Relaxed surfaces of PdBNSr (P4/nmm)

Miller indices refer to the conventional cell with roughly a = 3.9 Å, c = 7.8 Å. A slab's termination, or an adsorbate's site, needn't be the most stable one. Unless it was free, the lattice is the bulk crystal's, which may come from another functional.

A (001) slab (4 B, 4 N, 4 Pd and 4 Sr atoms), relaxed in r2SCAN:
16
Lattice="3.8948 0 0 0 3.8948 0 0 0 28.4165" pbc="T T F"
N 0.974 0.974 7.707
Sr 2.921 2.921 7.695
B 0.974 0.974 9.059
Pd 2.921 0.974 10.294
Pd 0.974 2.921 10.294
B 2.921 2.921 11.547
Sr 0.974 0.974 12.9
N 2.921 2.921 12.901
N 0.974 0.974 15.515
Sr 2.921 2.921 15.516
B 0.974 0.974 16.87
Pd 2.921 0.974 18.122
Pd 0.974 2.921 18.122
B 2.921 2.921 19.357
Sr 0.974 0.974 20.721
N 2.921 2.921 20.709

A (001) slab with Pd2Sr2 beyond the crystal's formula (6 B, 6 N, 8 Pd and 8 Sr atoms), relaxed in r2SCAN:
28
Lattice="3.8948 0 0 0 7.7896 0 0 0 28.4165" pbc="T T F"
Sr 2.921 1.111 7.831
N 0.974 2.924 7.842
Sr 2.921 4.735 7.833
B 0.974 2.921 9.224
Pd 0.974 0.964 10.342
Pd 0.974 4.876 10.348
Pd 2.921 6.813 10.338
Pd 2.921 2.922 10.357
B 2.921 0.899 11.518
B 2.921 4.943 11.529
N 2.921 0.978 12.879
Sr 0.974 2.922 12.909
N 2.921 4.865 12.891
Sr 0.974 6.815 12.925
Sr 2.921 0.974 15.491
N 0.974 2.925 15.526
Sr 2.921 4.868 15.507
N 0.974 6.812 15.537
B 0.974 2.847 16.888
B 0.974 6.891 16.899
Pd 0.974 0.977 18.079
Pd 2.921 2.913 18.068
Pd 0.974 4.868 18.059
Pd 2.921 6.826 18.074
B 2.921 4.868 19.193
Sr 0.974 3.054 20.583
N 2.921 4.865 20.574
Sr 0.974 6.679 20.585
